Relaxed structures: P42/mnm SnO2(100) on Pm-3m CsPbF3(100)

3 cells of SnO2(100) on 2 of CsPbF3(100), with [010] along [010]; the film is strained by +1.0% and −0.1% in the plane and −0.7% along its normal. The learned potential PET-MAD placed the film on the substrate, for up to three pairs of terminations. DFT then relaxed up to 6 Å on each side of the interface, with the rest of the substrate held and the rest of the film rigid, and the same atoms of each slab alone.

The interface (8 Cs, 24 F, 48 O, 8 Pb and 24 Sn atoms), relaxed in r2SCAN+rVV10:
112
Lattice="4.8015 0 0 0 9.603 0 0 0 51.2" pbc="T T F"
F 2.376 2.401 6.891
F 2.376 7.202 6.891
Cs 0.022 0.003 7.055
Cs 0.022 4.804 7.055
F 2.346 0.023 9.082
F 0.057 2.371 9.077
F 2.346 4.824 9.082
F 0.057 7.172 9.077
Pb 2.434 2.416 9.191
Pb 2.434 7.218 9.191
Cs 0 0 11.731
F 2.401 2.401 11.731
Cs 0 4.801 11.731
F 2.401 7.202 11.731
F 2.401 0 14.132
F 0 2.401 14.132
Pb 2.401 2.401 14.132
F 2.401 4.801 14.132
F 0 7.202 14.132
Pb 2.401 7.202 14.132
Cs 0 0 16.533
F 2.401 2.401 16.533
Cs 0 4.801 16.533
F 2.401 7.202 16.533
F 2.401 0 18.933
F 0 2.401 18.933
Pb 2.401 2.401 18.933
F 2.401 4.801 18.933
F 0 7.202 18.933
Pb 2.401 7.202 18.933
Cs 0.072 9.593 21.113
Cs 0.046 4.655 21.273
F 2.296 2.649 21.38
F 1.992 7.069 21.402
F 2.429 0.013 22.855
F 4.598 2.197 22.946
F 2.079 5.06 23.495
Pb 2.441 2.174 23.59
Pb 2.903 7.137 23.576
F 1.279 7.754 25.066
O 4.004 3.009 25.655
O 3.88 6.191 25.7
O 3.922 9.466 25.681
Sn 4.716 7.83 26.596
Sn 4.625 1.406 26.718
Sn 4.61 4.614 26.693
O 0.933 3.009 27.52
O 0.909 6.184 27.52
O 0.926 9.431 27.537
O 3.278 7.808 28.116
O 3.248 1.425 28.18
O 3.244 4.587 28.168
Sn 2.304 6.217 29.018
Sn 2.31 9.393 29.031
Sn 2.271 3.006 29.074
O 1.363 7.803 29.95
O 1.356 1.392 29.963
O 1.355 4.617 29.96
O 3.767 3.003 30.479
O 3.765 6.204 30.47
O 3.768 9.403 30.474
Sn 4.688 1.401 31.394
Sn 4.688 4.602 31.394
Sn 4.688 7.803 31.394
O 0.786 3.006 32.343
O 0.786 6.207 32.343
O 0.786 9.408 32.343
O 3.189 1.406 32.808
O 3.189 4.607 32.808
O 3.189 7.808 32.808
Sn 2.288 3.002 33.755
Sn 2.288 6.203 33.755
Sn 2.288 9.404 33.755
O 1.387 1.397 34.702
O 1.387 4.598 34.702
O 1.387 7.798 34.702
O 3.787 2.997 35.169
O 3.787 6.198 35.169
O 3.787 9.399 35.169
Sn 4.688 1.401 36.114
Sn 4.688 4.602 36.114
Sn 4.688 7.803 36.114
O 0.786 3.006 37.063
O 0.786 6.207 37.063
O 0.786 9.408 37.063
O 3.189 1.406 37.528
O 3.189 4.607 37.528
O 3.189 7.808 37.528
Sn 2.288 3.002 38.475
Sn 2.288 6.203 38.475
Sn 2.288 9.404 38.475
O 1.374 1.401 39.403
O 1.374 4.603 39.403
O 1.374 7.803 39.403
O 3.769 3.001 39.907
O 3.769 6.202 39.907
O 3.769 9.403 39.907
Sn 4.695 1.4 40.831
Sn 4.695 4.601 40.831
Sn 4.695 7.802 40.831
O 0.848 3.002 41.732
O 0.848 6.202 41.732
O 0.848 9.403 41.732
O 3.329 1.401 42.344
O 3.329 4.602 42.344
O 3.329 7.803 42.344
Sn 2.233 3.002 43.218
Sn 2.233 6.203 43.218
Sn 2.233 9.403 43.218
O 1.646 1.401 44.257
O 1.646 4.602 44.257
O 1.646 7.803 44.257

The strained slab of P42/mnm SnO2(100) alone (48 O and 24 Sn atoms), relaxed in r2SCAN+rVV10:
72
Lattice="4.8015 0 0 0 9.603 0 0 0 32" pbc="T T F"
O 3.99 2.965 6.688
O 3.99 6.166 6.689
O 3.99 9.367 6.688
Sn 4.586 1.364 7.724
Sn 4.585 4.565 7.724
Sn 4.585 7.766 7.724
O 0.888 2.965 8.592
O 0.888 6.166 8.592
O 0.889 9.367 8.592
O 3.21 1.364 9.208
O 3.209 4.565 9.208
O 3.208 7.766 9.209
Sn 2.249 2.965 10.108
Sn 2.249 6.166 10.108
Sn 2.249 9.367 10.108
O 1.322 1.365 11.03
O 1.323 4.565 11.03
O 1.323 7.767 11.03
O 3.73 2.965 11.532
O 3.73 6.166 11.532
O 3.73 9.367 11.532
Sn 4.645 1.364 12.46
Sn 4.645 4.565 12.46
Sn 4.645 7.766 12.46
O 0.743 2.969 13.409
O 0.743 6.17 13.409
O 0.743 9.371 13.409
O 3.146 1.369 13.874
O 3.146 4.57 13.874
O 3.146 7.771 13.874
Sn 2.245 2.965 14.82
Sn 2.245 6.166 14.82
Sn 2.245 9.367 14.82
O 1.344 1.36 15.767
O 1.344 4.561 15.767
O 1.344 7.762 15.767
O 3.744 2.96 16.234
O 3.744 6.161 16.234
O 3.744 9.362 16.234
Sn 4.645 1.364 17.18
Sn 4.645 4.565 17.18
Sn 4.645 7.766 17.18
O 0.743 2.969 18.129
O 0.743 6.17 18.129
O 0.743 9.371 18.129
O 3.146 1.369 18.594
O 3.146 4.57 18.594
O 3.146 7.771 18.594
Sn 2.245 2.965 19.541
Sn 2.245 6.166 19.541
Sn 2.245 9.367 19.541
O 1.331 1.365 20.469
O 1.331 4.566 20.469
O 1.331 7.766 20.469
O 3.726 2.964 20.973
O 3.726 6.165 20.973
O 3.726 9.366 20.973
Sn 4.652 1.363 21.896
Sn 4.652 4.564 21.896
Sn 4.652 7.765 21.896
O 0.805 2.965 22.797
O 0.805 6.166 22.797
O 0.805 9.367 22.797
O 3.286 1.364 23.41
O 3.286 4.565 23.41
O 3.286 7.766 23.41
Sn 2.19 2.965 24.283
Sn 2.19 6.166 24.283
Sn 2.19 9.367 24.283
O 1.603 1.364 25.322
O 1.603 4.565 25.322
O 1.603 7.766 25.322

The interface (8 Cs, 24 F, 48 O, 8 Pb and 24 Sn atoms), relaxed in r2SCAN+rVV10:
112
Lattice="4.8015 0 0 0 9.603 0 0 0 51.2" pbc="T T F"
Pb 2.391 2.399 6.714
Pb 2.391 7.2 6.714
F 2.389 0.002 7.123
F 4.801 2.4 7.124
F 2.389 4.804 7.123
F 4.801 7.201 7.124
F 2.397 2.399 8.922
F 2.397 7.201 8.922
Cs 4.796 -0.001 9.062
Cs 4.796 4.801 9.062
F 2.401 0 11.412
F 0 2.401 11.412
Pb 2.401 2.401 11.412
F 2.401 4.801 11.412
F 0 7.202 11.412
Pb 2.401 7.202 11.412
Cs 0 0 13.813
F 2.401 2.401 13.813
Cs 0 4.801 13.813
F 2.401 7.202 13.813
F 2.401 0 16.214
F 0 2.401 16.214
Pb 2.401 2.401 16.214
F 2.401 4.801 16.214
F 0 7.202 16.214
Pb 2.401 7.202 16.214
Cs 0 0 18.614
F 2.401 2.401 18.614
Cs 0 4.801 18.614
F 2.401 7.202 18.614
F 4.629 2.361 20.624
F 4.631 7.241 20.627
F 2.57 0.001 20.887
Pb 2.415 2.408 21.046
F 2.696 4.803 20.97
Pb 2.416 7.198 21.047
Cs 0.041 0.005 22.981
Cs 0.031 4.805 23.181
F 3.13 2.353 23.314
F 3.127 7.26 23.317
O 1.127 9.589 25.748
O 1.09 3.214 25.786
O 1.091 6.359 25.785
Sn 1.734 1.596 26.785
Sn 1.734 7.978 26.783
Sn 1.734 4.787 26.852
O 2.839 9.588 27.638
O 2.842 3.184 27.659
O 2.843 6.391 27.659
O 0.356 1.587 28.274
O 0.35 4.787 28.312
O 0.356 7.987 28.272
Sn 4.192 3.18 29.197
Sn 4.193 6.394 29.196
Sn 4.196 9.588 29.175
O 3.258 1.58 30.098
O 3.251 4.787 30.098
O 3.258 7.994 30.098
O 0.868 3.184 30.616
O 0.868 6.389 30.616
O 0.869 9.588 30.609
Sn 1.786 1.585 31.544
Sn 1.786 4.786 31.544
Sn 1.786 7.987 31.544
O 2.685 3.19 32.493
O 2.685 6.391 32.493
O 2.685 9.592 32.493
O 0.286 1.59 32.958
O 0.286 4.791 32.958
O 0.286 7.992 32.958
Sn 4.186 3.186 33.904
Sn 4.186 6.387 33.904
Sn 4.186 9.588 33.904
O 3.286 1.58 34.851
O 3.286 4.782 34.851
O 3.286 7.982 34.851
O 0.884 3.18 35.318
O 0.884 6.381 35.318
O 0.884 9.582 35.318
Sn 1.786 1.585 36.264
Sn 1.786 4.786 36.264
Sn 1.786 7.987 36.264
O 2.685 3.19 37.213
O 2.685 6.391 37.213
O 2.685 9.592 37.213
O 0.286 1.59 37.678
O 0.286 4.791 37.678
O 0.286 7.992 37.678
Sn 4.186 3.186 38.625
Sn 4.186 6.387 38.625
Sn 4.186 9.588 38.625
O 3.273 1.585 39.553
O 3.273 4.786 39.553
O 3.273 7.987 39.553
O 0.866 3.185 40.057
O 0.866 6.386 40.057
O 0.866 9.587 40.057
Sn 1.792 1.584 40.98
Sn 1.792 4.785 40.98
Sn 1.792 7.986 40.98
O 2.747 3.186 41.881
O 2.747 6.386 41.881
O 2.747 9.588 41.881
O 0.426 1.585 42.494
O 0.426 4.786 42.494
O 0.426 7.987 42.494
Sn 4.132 3.186 43.367
Sn 4.132 6.386 43.367
Sn 4.132 9.588 43.367
O 3.545 1.585 44.406
O 3.545 4.786 44.406
O 3.545 7.987 44.406
